Relaxed structures: I41/amd Mo2N(101) on R-3m YOF(0001)

4 cells of Mo2N(101) on 6 of YOF(0001), with [1-3-1] along [1-210]; the film is strained by +0.9% and −3.4% in the plane and +1.4% along its normal. The learned potential PET-MAD placed the film on the substrate, for up to three pairs of terminations. DFT then relaxed up to 6 Å on each side of the interface, with the rest of the substrate held and the rest of the film rigid, and the same atoms of each slab alone.

The strained slab of I41/amd Mo2N(101) alone (64 Mo and 32 N atoms), relaxed in r2SCAN+rVV10:
96
Lattice="-7.5721 0 0 1.893 -9.8364 0 0 0 28" pbc="T T F"
Mo -4.084 -6.134 6.929
Mo -0.788 -3.537 7.002
Mo -0.202 -8.017 7.109
Mo -5.465 -0.62 7.122
N -1.941 -2.089 7.369
Mo -5.332 -8.133 7.836
Mo -3.03 -0.523 7.785
Mo -1.855 -5.643 7.944
N -4.866 -4.692 7.921
Mo -6.047 -3.051 7.984
Mo -2.707 -8.13 8.635
Mo 0.866 -5.685 8.61
Mo -3.367 -3.243 8.606
Mo -0.423 -0.994 8.653
N -4.211 -9.662 8.82
N -0.779 -7.174 8.811
N -1.587 -9.661 9.653
N -5.798 -7.296 9.658
Mo -4.236 -5.913 9.725
N -2.496 -4.782 9.682
N -6.751 -2.281 9.7
Mo 0.225 -8.68 9.799
Mo -0.839 -3.525 9.792
Mo -4.945 -1.28 9.795
Mo -4.715 -8.775 10.703
Mo -1.418 -6.344 10.683
Mo -5.731 -3.864 10.706
Mo -2.397 -1.359 10.695
Mo -2.124 -8.832 11.538
Mo 1.169 -6.399 11.516
Mo -3.118 -3.917 11.492
Mo 0.199 -1.462 11.535
Mo 0.49 -9.026 12.391
Mo -3.769 -6.566 12.391
Mo -0.457 -4.107 12.391
Mo -4.716 -1.648 12.391
N -5.335 -7.921 12.587
N -2.023 -5.462 12.587
N -6.282 -3.003 12.587
N -2.969 -0.544 12.587
N -2.723 -8.059 13.395
N 0.59 -5.6 13.395
N -3.669 -3.141 13.395
N -0.356 -0.682 13.395
Mo -4.29 -9.411 13.594
Mo -0.977 -6.952 13.594
Mo -5.237 -4.492 13.594
Mo -1.924 -2.033 13.594
Mo -1.684 -9.527 14.456
Mo -5.943 -7.068 14.456
Mo -2.63 -4.609 14.456
Mo -6.889 -2.15 14.456
Mo 0.98 -9.713 15.328
Mo -3.279 -7.254 15.328
Mo 0.034 -4.795 15.328
Mo -4.225 -2.336 15.328
Mo -3.991 -9.83 16.191
Mo -0.678 -7.371 16.191
Mo -4.937 -4.912 16.191
Mo -1.624 -2.453 16.191
N -2.226 -8.745 16.388
N 1.087 -6.285 16.388
N -3.172 -3.826 16.388
N 0.14 -1.367 16.388
N 0.387 -8.906 17.19
N -3.873 -6.446 17.19
N -0.56 -3.987 17.19
N -4.819 -1.528 17.19
Mo -5.421 -7.827 17.359
Mo -2.108 -5.368 17.359
Mo -6.367 -2.909 17.359
Mo -3.055 -0.45 17.359
Mo -2.809 -7.954 18.256
Mo 0.504 -5.495 18.256
Mo -3.755 -3.036 18.256
Mo -0.442 -0.577 18.256
Mo -0.167 -8.097 19.134
Mo -4.426 -5.638 19.134
Mo -1.114 -3.178 19.134
Mo -5.373 -0.719 19.134
Mo -5.044 -8.355 19.99
Mo -1.731 -5.896 19.99
Mo -5.991 -3.437 19.99
Mo -2.678 -0.978 19.99
N 0.81 -9.509 20.182
N -3.449 -7.05 20.182
N -0.136 -4.591 20.182
N -4.395 -2.132 20.182
Mo -2.35 -8.563 20.79
Mo 0.963 -6.104 20.79
Mo -3.296 -3.645 20.79
Mo 0.017 -1.186 20.79
N -3.995 -9.801 21.028
N -0.682 -7.341 21.028
N -4.941 -4.882 21.028
N -1.628 -2.423 21.028

The interface (36 F, 64 Mo, 32 N, 36 O and 36 Y atoms), relaxed in r2SCAN+rVV10:
204
Lattice="-7.5721 0 0 1.893 -9.8364 0 0 0 48" pbc="T T F"
F -3.784 -8.74 7.03
F 0.003 -8.74 7.03
F -5.676 -5.461 7.03
F -1.891 -5.461 7.03
F -3.784 -2.182 7.03
F 0.003 -2.182 7.03
Y -5.679 -7.651 8.093
Y -1.893 -7.651 8.093
Y -3.786 -4.372 8.093
Y 0 -4.372 8.093
Y -5.679 -1.093 8.093
Y -1.893 -1.093 8.093
O -3.784 -6.558 8.664
O 0.002 -6.558 8.664
O -5.677 -3.279 8.664
O -1.891 -3.279 8.664
O -7.571 0 8.664
O -3.785 0 8.664
O -5.678 -7.65 10.349
O -1.893 -7.65 10.349
O -3.785 -4.371 10.349
O 0.001 -4.371 10.349
O -5.678 -1.092 10.349
O -1.893 -1.092 10.349
Y -3.787 -6.557 10.911
Y -0.001 -6.557 10.911
Y -5.68 -3.278 10.911
Y -1.894 -3.278 10.911
Y -3.787 0 10.911
Y -0.001 0 10.911
F -3.786 -8.743 11.971
F 0 -8.743 11.971
F -5.679 -5.465 11.971
F -1.893 -5.465 11.971
F -3.786 -2.186 11.971
F 0 -2.186 11.971
F -3.786 -6.558 13.327
F 0 -6.558 13.327
F -5.679 -3.279 13.327
F -1.893 -3.279 13.327
F -3.786 0 13.327
F 0 0 13.327
Y -3.786 -8.743 14.373
Y 0 -8.743 14.373
Y -5.679 -5.465 14.373
Y -1.893 -5.465 14.373
Y -3.786 -2.186 14.373
Y 0 -2.186 14.373
O -5.679 -7.651 14.929
O -1.893 -7.651 14.929
O -3.786 -4.372 14.929
O 0 -4.372 14.929
O -5.679 -1.093 14.929
O -1.893 -1.093 14.929
O -3.786 -8.743 16.646
O 0 -8.743 16.646
O -5.679 -5.465 16.646
O -1.893 -5.465 16.646
O -3.786 -2.186 16.646
O 0 -2.186 16.646
Y -5.679 -7.651 17.202
Y -1.893 -7.651 17.202
Y -3.786 -4.372 17.202
Y 0 -4.372 17.202
Y -5.679 -1.093 17.202
Y -1.893 -1.093 17.202
F -3.786 -6.558 18.248
F 0 -6.558 18.248
F -5.679 -3.279 18.248
F -1.893 -3.279 18.248
F -3.786 0 18.248
F 0 0 18.248
F -5.664 -7.649 19.609
F -1.894 -7.628 19.61
F -3.788 -4.383 19.607
F -0.01 -4.381 19.606
F -5.668 -1.098 19.605
F -1.898 -1.102 19.619
Y -5.662 -9.835 20.619
Y -3.787 -6.554 20.673
Y -0.014 -6.542 20.659
Y -5.692 -3.311 20.651
Y -1.886 -3.274 20.68
Y -3.766 -0.009 20.658
O -3.744 -8.748 21.214
O 0.002 -8.718 21.186
O -5.69 -5.481 21.232
O -3.806 -2.226 21.223
O 0.013 -2.202 21.203
O -1.909 -5.431 21.256
O -7.56 -0.003 22.799
O -3.8 -6.551 22.922
O -0.04 -6.531 22.911
O -5.714 -3.331 22.933
O -3.702 -0.063 22.909
O -1.863 -3.219 22.986
Y 0.017 -8.703 23.434
Y -3.835 -2.215 23.448
Y -3.815 -8.794 23.459
Y -5.683 -5.496 23.519
Y -1.924 -5.473 23.519
Y 0.04 -2.145 23.477
F -5.707 -7.651 24.402
F -5.647 -1.113 24.386
F -2.004 -7.769 24.464
F -3.752 -4.336 24.542
F -0.116 -4.575 24.724
F -1.396 -0.713 24.699
N -4.762 -9.163 26.559
N -5.763 -4.197 26.634
N -1.535 -6.539 26.677
N -2.516 -1.771 26.697
Mo -3.003 -8.061 26.788
Mo 0.247 -5.477 26.825
Mo -0.685 -0.724 26.788
Mo -4.04 -3.133 26.863
Mo -5.768 -7.729 27.663
Mo -2.539 -5.176 27.739
Mo -6.803 -2.718 27.686
Mo -3.478 -0.275 27.693
Mo -0.764 -7.585 28.348
Mo -5.144 -5.152 28.495
Mo -1.765 -2.686 28.452
Mo -6.063 -0.194 28.457
Mo -3.452 -7.454 29.241
Mo -0.188 -4.954 29.278
Mo -4.431 -2.534 29.274
Mo -1.137 -0.05 29.29
N -5.228 -8.532 29.484
N -1.877 -6.147 29.488
N -6.172 -3.623 29.521
N -2.856 -1.196 29.502
N -0.281 -8.363 30.338
N -4.507 -5.972 30.363
N -1.212 -3.464 30.386
N -5.468 -1.022 30.364
Mo -2.014 -9.49 30.528
Mo 1.284 -7.027 30.532
Mo -2.947 -4.599 30.541
Mo 0.343 -2.098 30.533
Mo -4.645 -9.352 31.404
Mo -1.325 -6.873 31.43
Mo -5.572 -4.448 31.395
Mo -2.279 -1.964 31.422
Mo 0.217 -9.087 32.291
Mo -4.042 -6.628 32.291
Mo -0.729 -4.169 32.291
Mo -4.989 -1.71 32.291
Mo -2.384 -8.971 33.154
Mo 0.929 -6.512 33.154
Mo -3.331 -4.053 33.154
Mo -0.018 -1.593 33.154
N -0.818 -7.616 33.35
N -5.077 -5.157 33.35
N -1.764 -2.698 33.35
N -6.024 -0.238 33.35
N -3.431 -7.478 34.159
N -0.118 -5.019 34.159
N -4.378 -2.56 34.159
N -1.065 -0.101 34.159
Mo -5.176 -8.586 34.358
Mo -1.863 -6.126 34.358
Mo -6.123 -3.667 34.358
Mo -2.81 -1.208 34.358
Mo -0.211 -8.469 35.22
Mo -4.47 -6.01 35.22
Mo -1.157 -3.551 35.22
Mo -5.417 -1.092 35.22
Mo -2.977 -8.126 36.128
Mo 0.336 -5.667 36.128
Mo -3.923 -3.208 36.128
Mo -0.611 -0.749 36.128
Mo -5.59 -8 36.947
Mo -2.277 -5.541 36.947
Mo -6.537 -3.082 36.947
Mo -3.224 -0.623 36.947
N 0.225 -9.094 37.163
N -4.034 -6.634 37.163
N -0.721 -4.175 37.163
N -4.981 -1.716 37.163
N -2.377 -8.955 38.013
N 0.936 -6.496 38.013
N -3.323 -4.037 38.013
N -0.01 -1.578 38.013
Mo -0.81 -7.598 38.231
Mo -5.069 -5.139 38.231
Mo -1.756 -2.68 38.231
Mo -6.016 -0.221 38.231
Mo -3.469 -7.42 39.066
Mo -0.157 -4.961 39.066
Mo -4.416 -2.502 39.066
Mo -1.103 -0.043 39.066
Mo -1.797 -9.796 39.841
Mo -6.056 -7.337 39.841
Mo -2.744 -4.878 39.841
Mo -7.003 -2.419 39.841
Mo -4.57 -9.435 40.66
Mo -1.257 -6.976 40.66
Mo -5.516 -4.517 40.66
Mo -2.203 -2.058 40.66
N -2.773 -8.387 40.897
N 0.54 -5.928 40.897
N -3.719 -3.469 40.897
N -0.406 -1.01 40.897

The strained slab of I41/amd Mo2N(101) alone (64 Mo and 32 N atoms), relaxed in r2SCAN+rVV10:
96
Lattice="-7.5721 0 0 1.893 -9.8364 0 0 0 28" pbc="T T F"
N -4.805 -9.063 6.869
N -1.491 -6.609 6.868
N -5.752 -4.145 6.869
N -2.438 -1.69 6.868
Mo -3.038 -7.982 7.074
Mo 0.265 -5.512 7.077
Mo -3.984 -3.065 7.074
Mo -0.682 -0.593 7.076
Mo -5.797 -7.646 7.945
Mo -2.487 -5.186 7.942
Mo -6.744 -2.727 7.945
Mo -3.433 -0.268 7.942
Mo -0.795 -7.581 8.662
Mo -5.055 -5.115 8.667
Mo -1.74 -2.663 8.66
Mo -6.002 -0.198 8.665
Mo -3.449 -7.421 9.498
Mo -0.138 -4.96 9.491
Mo -4.395 -2.502 9.498
Mo -1.084 -0.043 9.49
N -5.186 -8.541 9.737
N -1.869 -6.085 9.735
N -6.133 -3.622 9.737
N -2.815 -1.168 9.734
N -0.23 -8.374 10.594
N -4.491 -5.916 10.593
N -1.178 -3.455 10.594
N -5.437 -0.997 10.593
Mo -1.986 -9.468 10.773
Mo 1.324 -7.006 10.776
Mo -2.933 -4.55 10.773
Mo 0.378 -2.088 10.777
Mo -4.603 -9.328 11.652
Mo -1.293 -6.872 11.653
Mo -5.549 -4.41 11.652
Mo -2.24 -1.952 11.654
Mo 0.232 -9.041 12.535
Mo -4.027 -6.582 12.535
Mo -0.715 -4.123 12.535
Mo -4.974 -1.664 12.535
Mo -2.37 -8.925 13.398
Mo 0.943 -6.466 13.398
Mo -3.316 -4.007 13.398
Mo -0.003 -1.548 13.398
N -0.803 -7.57 13.594
N -5.063 -5.111 13.594
N -1.75 -2.652 13.594
N -6.009 -0.193 13.594
N -3.416 -7.432 14.403
N -0.104 -4.973 14.403
N -4.363 -2.514 14.403
N -1.05 -0.055 14.403
Mo -5.162 -8.54 14.602
Mo -1.849 -6.081 14.602
Mo -6.108 -3.622 14.602
Mo -2.795 -1.163 14.602
Mo -0.196 -8.424 15.464
Mo -4.455 -5.964 15.464
Mo -1.143 -3.505 15.464
Mo -5.402 -1.046 15.464
Mo -2.962 -8.08 16.372
Mo 0.351 -5.621 16.372
Mo -3.909 -3.162 16.372
Mo -0.596 -0.703 16.372
Mo -5.575 -7.954 17.191
Mo -2.263 -5.495 17.191
Mo -6.522 -3.036 17.191
Mo -3.209 -0.577 17.191
N 0.24 -9.048 17.407
N -4.019 -6.589 17.407
N -0.707 -4.13 17.407
N -4.966 -1.67 17.407
N -2.362 -8.91 18.256
N 0.951 -6.45 18.256
N -3.308 -3.991 18.256
N 0.004 -1.532 18.256
Mo -0.795 -7.552 18.475
Mo -5.054 -5.093 18.475
Mo -1.742 -2.634 18.475
Mo -6.001 -0.175 18.475
Mo 0.805 -9.833 19.309
Mo -3.455 -7.374 19.309
Mo -0.142 -4.915 19.309
Mo -4.401 -2.456 19.309
Mo -1.782 -9.75 20.085
Mo -6.042 -7.291 20.085
Mo -2.729 -4.832 20.085
Mo -6.988 -2.373 20.085
Mo -4.555 -9.389 20.904
Mo -1.242 -6.93 20.904
Mo -5.502 -4.471 20.904
Mo -2.189 -2.012 20.904
N -2.758 -8.342 21.14
N 0.555 -5.883 21.14
N -3.704 -3.423 21.14
N -0.392 -0.964 21.14

The interface (36 F, 64 Mo, 32 N, 36 O and 36 Y atoms), relaxed in r2SCAN+rVV10:
204
Lattice="-7.5721 0 0 1.893 -9.8364 0 0 0 48" pbc="T T F"
F -3.784 -8.74 7.244
F 0.003 -8.74 7.244
F -5.676 -5.461 7.244
F -1.891 -5.461 7.244
F -3.784 -2.182 7.244
F 0.003 -2.182 7.244
Y -5.679 -7.651 8.306
Y -1.893 -7.651 8.306
Y -3.786 -4.372 8.306
Y 0 -4.372 8.306
Y -5.679 -1.093 8.306
Y -1.893 -1.093 8.306
O -3.784 -6.558 8.877
O 0.002 -6.558 8.877
O -5.677 -3.279 8.877
O -1.891 -3.279 8.877
O -7.571 0 8.877
O -3.785 0 8.877
O -5.678 -7.65 10.562
O -1.893 -7.65 10.562
O -3.785 -4.371 10.562
O 0.001 -4.371 10.562
O -5.678 -1.092 10.562
O -1.893 -1.092 10.562
Y -3.787 -6.557 11.125
Y -0.001 -6.557 11.125
Y -5.68 -3.278 11.125
Y -1.894 -3.278 11.125
Y -3.787 0 11.125
Y -0.001 0 11.125
F -3.786 -8.743 12.184
F 0 -8.743 12.184
F -5.679 -5.465 12.184
F -1.893 -5.465 12.184
F -3.786 -2.186 12.184
F 0 -2.186 12.184
F -3.786 -6.558 13.541
F 0 -6.558 13.541
F -5.679 -3.279 13.541
F -1.893 -3.279 13.541
F -3.786 0 13.541
F 0 0 13.541
Y -3.786 -8.743 14.587
Y 0 -8.743 14.587
Y -5.679 -5.465 14.587
Y -1.893 -5.465 14.587
Y -3.786 -2.186 14.587
Y 0 -2.186 14.587
O -5.679 -7.651 15.142
O -1.893 -7.651 15.142
O -3.786 -4.372 15.142
O 0 -4.372 15.142
O -5.679 -1.093 15.142
O -1.893 -1.093 15.142
O -3.786 -8.743 16.86
O 0 -8.743 16.86
O -5.679 -5.465 16.86
O -1.893 -5.465 16.86
O -3.786 -2.186 16.86
O 0 -2.186 16.86
Y -5.679 -7.651 17.415
Y -1.893 -7.651 17.415
Y -3.786 -4.372 17.415
Y 0 -4.372 17.415
Y -5.679 -1.093 17.415
Y -1.893 -1.093 17.415
F -3.786 -6.558 18.461
F 0 -6.558 18.461
F -5.679 -3.279 18.461
F -1.893 -3.279 18.461
F -3.786 0 18.461
F 0 0 18.461
F -5.687 -7.628 19.835
F -1.881 -7.624 19.809
F -3.77 -4.396 19.831
F -0.034 -4.381 19.837
F -5.682 -1.094 19.819
F -1.884 -1.095 19.812
Y -5.682 -9.81 20.842
Y -3.761 -0.017 20.823
Y -0.013 -6.566 20.914
Y -3.807 -6.536 20.884
Y -5.686 -3.251 20.863
Y -1.888 -3.316 20.901
O -3.749 -8.719 21.373
O -0.008 -8.737 21.416
O -5.713 -5.416 21.434
O -3.766 -2.221 21.412
O -0.021 -2.163 21.43
O -1.906 -5.524 21.527
O -3.767 -0.042 23.032
O -5.643 -9.759 23.062
O -5.701 -3.207 23.125
O -3.93 -6.565 23.171
O 0.071 -6.589 23.241
O -1.873 -3.346 23.154
Y -3.719 -8.735 23.586
Y -0.057 -8.85 23.706
Y -5.736 -5.364 23.685
Y -3.748 -2.205 23.709
Y 0.01 -2.1 23.672
Y -1.921 -5.489 23.81
F -1.925 -7.67 24.504
F -1.889 -1.166 24.54
F -5.529 -0.874 24.638
F -3.957 -4.429 24.728
F 0.023 -4.259 24.847
F 1.488 -9.248 25.587
N -5.579 -6.73 26.561
N -2.205 -4.418 26.626
N -6.51 -2.016 26.634
N -1.273 -9.281 26.665
Mo -3.877 -5.575 26.844
Mo -0.63 -3.169 26.817
Mo -4.837 -0.802 26.822
Mo 0.373 -7.967 26.86
N -4.036 -8.978 27.544
N -0.752 -6.502 27.53
Mo -2.36 -7.782 27.649
N -5.016 -4.048 27.622
Mo -3.322 -2.872 27.648
N -1.656 -1.639 27.582
Mo 0.069 -0.457 27.641
Mo 0.973 -5.316 27.721
Mo -5.03 -7.495 28.511
Mo -2.675 -0.141 28.525
Mo -1.731 -5.069 28.56
Mo -6.02 -2.538 28.582
Mo -4.325 -5.007 29.422
Mo -1.021 -2.505 29.449
Mo -5.291 -0.063 29.41
Mo -0.095 -7.44 29.451
Mo 1.583 -9.803 30.334
Mo -2.696 -7.33 30.309
Mo -3.635 -2.408 30.318
N -4.475 -8.389 30.405
Mo 0.635 -4.884 30.352
N -5.406 -3.489 30.428
N -1.153 -5.942 30.458
N -2.097 -1.02 30.453
N 0.526 -8.266 31.298
N -3.728 -5.815 31.318
N -0.418 -3.354 31.316
N -4.678 -0.888 31.309
Mo -1.263 -9.316 31.382
Mo -5.511 -6.868 31.39
Mo -2.211 -4.4 31.39
Mo -6.458 -1.948 31.396
Mo -3.873 -9.193 32.329
Mo -0.56 -6.734 32.329
Mo -4.819 -4.275 32.329
Mo -1.507 -1.816 32.329
Mo 1.035 -9.007 33.202
Mo -3.224 -6.547 33.202
Mo 0.089 -4.088 33.202
Mo -4.17 -1.629 33.202
Mo -1.566 -8.89 34.065
Mo -5.825 -6.431 34.065
Mo -2.512 -3.972 34.065
Mo -6.772 -1.513 34.065
N 0 -7.535 34.261
N -4.259 -5.076 34.261
N -0.946 -2.617 34.261
N -5.206 -0.158 34.261
N -2.613 -7.397 35.069
N 0.7 -4.938 35.069
N -3.559 -2.479 35.069
N -0.246 -0.02 35.069
Mo -4.358 -8.505 35.268
Mo -1.045 -6.046 35.268
Mo -5.304 -3.587 35.268
Mo -1.992 -1.128 35.268
Mo 0.587 -8.344 36.093
Mo -3.673 -5.885 36.093
Mo -0.36 -3.426 36.093
Mo -4.619 -0.967 36.093
Mo -2.134 -8.094 37.034
Mo -6.394 -5.634 37.034
Mo -3.081 -3.175 37.034
Mo -7.34 -0.716 37.034
Mo -4.758 -7.934 37.832
Mo -1.445 -5.475 37.832
Mo -5.705 -3.016 37.832
Mo -2.392 -0.557 37.832
N 1.034 -8.998 38.002
N -3.226 -6.539 38.002
N 0.087 -4.08 38.002
N -4.172 -1.621 38.002
N -1.5 -8.935 38.975
N -5.76 -6.476 38.975
N -2.447 -4.017 38.975
N -6.706 -1.558 38.975
Mo -0.017 -7.473 39.188
Mo -4.277 -5.014 39.188
Mo -0.964 -2.554 39.188
Mo -5.223 -0.095 39.188
Mo 1.623 -9.786 39.74
Mo -2.636 -7.326 39.74
Mo 0.676 -4.867 39.74
Mo -3.583 -2.408 39.74
Mo -5.066 -7.528 40.558
Mo -1.753 -5.069 40.558
Mo -6.012 -2.61 40.558
Mo -2.699 -0.151 40.558

The strained slab of I41/amd Mo2N(101) alone (64 Mo and 32 N atoms), relaxed in r2SCAN+rVV10:
96
Lattice="-7.5721 0 0 1.893 -9.8364 0 0 0 28" pbc="T T F"
N -1.337 -9.105 7.045
N -5.596 -6.646 7.045
N -2.283 -4.187 7.045
N -6.543 -1.728 7.045
Mo 0.306 -7.86 7.265
Mo -3.954 -5.401 7.266
Mo -0.641 -2.942 7.266
Mo -4.9 -0.483 7.265
N -4.11 -8.793 7.936
N -0.797 -6.334 7.936
N -5.057 -3.875 7.937
N -1.744 -1.416 7.936
Mo -2.405 -7.613 8.072
Mo 0.908 -5.154 8.073
Mo -3.351 -2.695 8.073
Mo -0.038 -0.236 8.072
Mo -0.846 -9.797 8.943
Mo -5.105 -7.338 8.943
Mo -1.792 -4.879 8.943
Mo -6.052 -2.419 8.943
Mo -3.447 -9.732 9.842
Mo -0.134 -7.273 9.841
Mo -4.393 -4.814 9.841
Mo -1.081 -2.355 9.842
Mo 1.519 -9.621 10.732
Mo -2.741 -7.162 10.732
Mo 0.572 -4.703 10.732
Mo -3.687 -2.244 10.732
N -4.519 -8.228 10.848
N -1.206 -5.769 10.848
N -5.465 -3.31 10.848
N -2.153 -0.851 10.848
N 0.471 -8.091 11.71
N -3.788 -5.632 11.71
N -0.475 -3.173 11.71
N -4.735 -0.714 11.71
Mo -1.315 -9.144 11.793
Mo -5.574 -6.685 11.793
Mo -2.261 -4.226 11.792
Mo -6.521 -1.767 11.792
Mo -3.928 -9.018 12.74
Mo -0.615 -6.559 12.74
Mo -4.874 -4.1 12.74
Mo -1.561 -1.641 12.74
Mo 0.981 -8.832 13.612
Mo -3.279 -6.372 13.612
Mo 0.034 -3.913 13.612
Mo -4.225 -1.454 13.612
Mo -1.621 -8.715 14.475
Mo -5.88 -6.256 14.475
Mo -2.567 -3.797 14.475
Mo -6.826 -1.338 14.475
N -3.367 -9.819 14.671
N -0.054 -7.36 14.671
N -4.314 -4.901 14.671
N -1.001 -2.442 14.671
N 1.592 -9.681 15.479
N -2.667 -7.222 15.479
N 0.645 -4.763 15.479
N -3.614 -2.304 15.479
Mo -4.413 -8.33 15.679
Mo -1.1 -5.871 15.679
Mo -5.359 -3.412 15.679
Mo -2.046 -0.953 15.679
Mo 0.532 -8.169 16.504
Mo -3.727 -5.71 16.504
Mo -0.415 -3.251 16.504
Mo -4.674 -0.792 16.504
Mo -2.189 -7.918 17.444
Mo -6.448 -5.459 17.444
Mo -3.136 -3 17.444
Mo -7.395 -0.541 17.444
Mo -4.813 -7.759 18.242
Mo -1.5 -5.3 18.242
Mo -5.759 -2.841 18.242
Mo -2.447 -0.382 18.242
N 0.979 -8.823 18.413
N -3.28 -6.364 18.413
N 0.032 -3.905 18.413
N -4.227 -1.446 18.413
N -1.555 -8.76 19.385
N -5.814 -6.301 19.385
N -2.501 -3.842 19.385
N -6.761 -1.383 19.385
Mo -3.385 -9.757 19.598
Mo -0.072 -7.298 19.598
Mo -4.332 -4.839 19.598
Mo -1.019 -2.38 19.598
Mo 1.568 -9.611 20.151
Mo -2.691 -7.151 20.151
Mo 0.622 -4.692 20.151
Mo -3.638 -2.233 20.151
Mo -0.861 -9.812 20.969
Mo -5.12 -7.353 20.969
Mo -1.808 -4.894 20.969
Mo -6.067 -2.435 20.969
